Relaxed point defects in MgGa2O4 (R3m)

Each is one defect in a periodic cell, named by the atoms that it adds and removes. Nearby atoms may have rearranged, and its site needn't be the most stable one. Unless it was free, the lattice is the bulk crystal's, which may come from another functional.

One O vacancy (Ga24Mg12O47), relaxed in r2SCAN:
83
Lattice="-2.9398 -1.6973 9.576 -5.8797 -6.7893 -4.788 17.6391 6.7893 4.788" pbc="T T T"
Mg -5.869 -6.777 -4.776
O -2.939 -5.089 -3.429
Ga -4.388 -5.905 -2.345
Ga -2.963 -3.429 -2.342
O -1.589 -4.301 -1.271
O -5.875 -6.804 -1.226
Mg -0.02 -3.396 -0.603
Mg -2.944 -5.095 0.01
Mg 5.892 0.01 0.023
Ga -5.859 -6.794 0.695
Ga 2.948 -1.7 0.713
O -4.323 -5.901 1.319
O -2.937 -3.487 1.315
O 2.946 -3.481 1.285
O 1.401 -0.815 1.301
O 4.49 -0.799 1.303
O 7.274 -0.81 1.308
O 5.886 1.613 1.317
O 11.759 1.594 1.331
O 0.007 -3.401 1.356
O 8.804 1.707 1.352
Ga -1.427 -4.221 2.442
Ga 1.457 -4.239 2.449
Ga 0.008 -1.738 2.44
Ga 5.871 -1.745 2.448
Ga 10.268 0.875 2.425
Ga 7.379 0.847 2.455
Ga 4.364 0.873 2.451
Ga 8.758 3.327 2.491
O -7.436 -7.712 3.506
O -1.362 -2.605 3.515
O 1.364 -2.617 3.521
O 4.513 -2.605 3.516
O 2.931 0.121 3.515
O 8.833 0.128 3.503
O 7.433 2.466 3.538
O 10.167 2.506 3.497
O 13.33 2.484 3.537
O -2.925 -5.086 3.562
O 5.875 -0.002 3.55
Mg -5.902 -6.759 4.195
Mg 2.937 -1.702 4.181
Mg 11.751 3.398 4.172
Mg -0.013 -3.387 4.77
Mg 8.828 1.68 4.804
Ga -2.934 -5.096 5.491
Ga 5.883 -0.004 5.487
Ga 14.704 5.088 5.491
O -4.466 -4.195 6.097
O -1.344 -4.209 6.095
O 0.041 -1.823 6.095
O 5.885 -1.783 6.095
O 4.339 0.893 6.098
O 7.426 0.881 6.079
O 10.237 0.876 6.073
O 11.754 3.394 6.135
O 16.25 5.975 6.091
O 2.923 -1.687 6.151
Ga -1.504 -2.523 7.232
Ga 4.376 -2.538 7.223
Ga 2.958 -0.022 7.247
Ga 8.83 -0.03 7.242
Ga 10.316 2.556 7.246
Ga 13.192 2.573 7.233
Ga 1.495 -2.448 7.291
O 0.025 -3.405 8.315
O -2.922 -3.277 8.3
O 2.909 -3.264 8.296
O 1.579 -0.87 8.338
O 4.309 -0.92 8.304
O 7.468 -0.919 8.3
O 8.831 1.689 8.271
O 5.885 1.821 8.312
O 11.769 1.831 8.302
O 13.119 4.186 8.305
Mg 5.894 -0.005 8.959
Mg 14.698 5.097 8.956
Mg 11.749 3.389 9.593
Ga 8.601 1.824 10.384
O 10.376 2.6 10.914
O 14.719 5.087 10.921
Ga 13.271 4.262 12.021
O 11.765 3.4 13.143
